Cs4CaCdCl8 (Cmmm)

Cs4CaCdCl8 was built from Fr2CdCl4 (I4/mmm; itself a constructed crystal) by replacing 50% of the Cd by Ca in an ordered pattern, then replacing Fr by Cs.

How was it computed?
r2SCAN: meta-GGA DFT (VASP), gave the structure
HSE06: hybrid DFT (VASP), at the r2SCAN geometry
PBEsol: plane-wave DFT (VASP), relaxed for itself
PET-MAD-S 1.6: machine-learned potential, relaxed for itself

Computing times, on virtual CPUs of a shared Intel Xeon server
Method | k-points | One run
r2SCAN (VASP) | 3×4×4 | 6 min on 2 CPUs
PBEsol (VASP) | 3×4×4 | 3 min on 2 CPUs
MS2 (VASP) | 3×4×4 | 12 min on 1 CPU
HSE06 (VASP) | 2×2×2 | 1.9 min on 16 CPUs
HSE03 (VASP) | 2×2×2 | 2 min on 16 CPUs
HSE06+BSE (VASP) | 3×3×3 | 32 min on 16 CPUs
PET-MAD-S 1.6 | n/a | under 1 s on 1 CPU
One run is the wall time to compute the 14-atom cell from scratch, at fixed geometry with those k-points, plus any analysis of its bands, orbitals and charges, which differs between methods. The time of a method with +BSE in its name includes its semilocal bands and screening, but not the run whose gap it borrows.

Where are the atoms?
The crystal is orthorhombic, Cmmm (No. 65), with a = 7.538 Å, b = 17.172 Å, c = 7.537 Å. Its sites are Cl 8o (0.252, 0, 0.254), 4i (0, 0.1585, 0), 4j (0, 0.3474, 1/2); Ca 2a (0, 0, 0); Cd 2c (0, 1/2, 1/2); Cs 4i (0, 0.3585, 0), 4j (0, 0.1433, 1/2). Ca has 6 Cl at 2.69 to 2.72 Å; Cd has 6 Cl at 2.62 to 2.64 Å.

What does the calculation predict?
Property | r2SCAN | HSE06 | PBEsol | PET-MAD-S 1.6
Band gap (eV) | 4.98 | 5.72 | 4.30 | n/a
Formation energy (eV/atom) | −2.214 | n/a | −1.969 | −2.247
Volume per atom (Å³) | 34.84 | n/a | 33.62 | 34.72
Mean static permittivity | n/a | n/a | 8.9 | n/a
Bulk modulus (GPa) | 20 | n/a | 20 | 20
Harmonic-mean electron mass (m_e) | 0.546 | n/a | 0.500 | n/a
Long-wavelength refractive index | n/a | n/a | 1.67 | n/a
Shear modulus (GPa) | 8 | n/a | 8 | 9
Debye temperature from elasticity (K) | 163 | n/a | 161 | 168

In r2SCAN the gap is nearly direct; the valence edge is mainly Cl p. Excitons were added by the Bethe-Salpeter equation (HSE06+BSE, in VASP), on PBEsol bands moved rigidly to the gap of HSE06. In tests, such excitons' binding energies lay up to 35% above those of published calculations. The ions are held still. In a polar crystal their screening weakens the real binding, at times severalfold if it is well under 1 eV. The equation's k-mesh and limited bands can put its refractive index 5% off, or 10% near the absorption edge. HSE06's gap is often 1 to 3 eV too narrow in a wide-gap crystal, and about 1 eV in a thin film, which puts the excitons too low by as much, and an index up to 15% too high. In HSE06+BSE, the lowest direct exciton's binding energy is 1.33 eV, the lowest bright exciton's energy is 4.57 eV and the mean refractive index at 589 nm is 1.78. The binding energy counts from the smallest direct gap, and that exciton is dark or weak.

What is known of its stability?
At 0 K, PBEsol finds no imaginary vibration at the zone centre.